Relaxed structures: SrSn0.5Ti0.5O3/KTaO3 on GdScO3(001)

Each layer is strained to the substrate's lattice, and an alloy is one ordered cell. In a superlattice, the layers' middles were held while the interfaces relaxed.

Bulk SrSn0.5Ti0.5O3, strained in its (001) plane, started from a⁻a⁻c⁺ tilts (SrSn0.5Ti0.5O3), relaxed in r2SCAN:
{"group": "P2_1/c", "cell": {"a": 5.601, "b": 5.601, "c": 9.738, "beta": 125.04}, "sites": [["O", "4e", 0.1975, 0.7339, 0.975], ["O", "4e", 0.2409, 0.2228, 0.9752], ["O", "4e", 0.2921, 0.5048, 0.7443], ["Sn", "2d", 0.5, 0, 0.5], ["Sr", "4e", 0.2471, 0.5133, 0.2499], ["Ti", "2a", 0, 0, 0]]}

A superlattice of the two layers (11 K, 72 O, 6 Sn, 13 Sr, 11 Ta and 7 Ti atoms), relaxed in r2SCAN:
120
Lattice="5.601 0 0 0 5.601 0 0.0081 -0.1155 48.0415" pbc="T T T"
Ta 0.002 0.029 0.026
Ti 2.813 2.84 0.033
O 0.012 0.003 1.991
K 2.801 0.014 1.971
K 0.002 2.812 1.971
O 2.789 2.809 1.983
Ta 0.001 0.006 4.012
O 1.399 1.404 3.993
O 4.204 1.405 3.985
Ta 2.8 2.807 3.967
O 1.398 4.208 3.995
O 4.202 4.209 3.986
K 2.801 0.003 5.995
O 5.598 0.003 5.998
O 2.803 2.803 5.998
K 5.601 2.803 5.995
Ta 5.601 0 8.002
O 1.4 1.401 8.001
O 4.2 1.4 8.002
Ta 2.8 2.8 8.002
O 1.401 4.201 8.001
O 4.201 4.2 8.002
K 2.801 0 10.002
O 5.602 0 10.002
O 2.8 2.801 10.002
K 5.601 2.8 10.002
Ta 5.601 0 12.002
O 1.4 1.401 12.003
O 4.2 1.4 12.002
Ta 2.8 2.801 12.002
O 1.401 4.201 12.003
O 4.201 4.2 12.002
K 2.8 0 14.003
O 5.6 0 14.003
O 2.801 2.8 14.003
K 5.601 2.801 14.003
Ta 5.602 -0.001 15.988
O 1.398 1.398 16
O 4.203 1.398 16.007
Ta 2.8 2.799 16.014
O 1.399 4.201 15.999
O 4.203 4.2 16.006
O 0.011 -0.004 18.003
K 2.801 -0.002 17.988
O 2.788 2.799 17.998
K 5.602 2.798 18
Ta 5.602 -0.003 19.985
O 1.426 1.369 20.042
O 4.192 1.387 19.997
Ta 2.807 2.798 20.038
O 1.413 4.21 20.042
O 4.177 4.222 20.006
O 5.547 -0.003 21.95
O 2.838 2.785 21.971
Sr 2.809 0.005 22.116
K 0.005 2.798 22.075
Sn 0.007 -0.011 24.013
O 1.384 1.484 24.003
O 1.558 4.276 23.967
O 4.068 1.317 24.082
Ti 2.795 2.793 24.056
O 4.233 4.091 24.098
Sr 2.797 -0.007 25.999
Sr 0.008 2.797 25.987
O 2.702 2.794 25.979
O 0.103 -0.041 26.065
O 4.443 1.555 27.925
Ti 5.602 -0.023 28.012
Sn 2.804 2.777 28.024
O 4.027 4.415 27.954
O 1.576 1.141 28.083
O 1.167 4.003 28.097
Sr 2.814 -0.029 30.016
O 5.483 -0.014 29.973
Sr 5.594 2.763 30.015
O 2.926 2.743 30.066
O 1.237 1.586 31.946
O 1.633 4.322 31.924
Sn 5.604 -0.044 32.019
Ti 2.804 2.756 32.019
O 3.974 1.19 32.113
O 4.37 3.926 32.091
Sr 2.794 -0.058 34.023
Sr 0.014 2.751 34.02
O 2.677 2.768 33.977
O 0.131 -0.075 34.066
O 4.435 1.504 35.93
Ti 5.605 -0.062 36.024
Sn 2.805 2.738 36.024
O 4.039 4.369 35.951
O 1.571 1.108 36.097
O 1.175 3.973 36.119
Sr 2.816 -0.067 38.026
O 5.479 -0.05 37.983
Sr 5.595 2.725 38.028
O 2.932 2.708 38.072
Sn 5.605 -0.082 40.034
O 1.235 1.554 39.974
Ti 2.811 2.717 40.036
O 1.64 4.289 39.957
O 3.968 1.144 40.119
O 4.38 3.881 40.102
Sr 2.797 -0.099 42.049
Sr 0.014 2.705 42.048
O 2.715 2.726 42.005
O 0.097 -0.099 42.088
Ti 0.011 -0.102 44.045
O 4.445 1.47 44.008
O 4.036 4.342 44.013
O 1.579 1.059 44.104
Sn 2.805 2.701 44.059
O 1.162 3.927 44.108
O 5.556 -0.105 46.042
Sr 2.813 -0.102 46.084
O 2.86 2.691 46.1
Sr 5.607 2.693 46.084
O 1.391 1.297 47.943
O 1.419 4.094 47.941
O 4.185 1.266 47.987
O 4.218 4.063 47.985
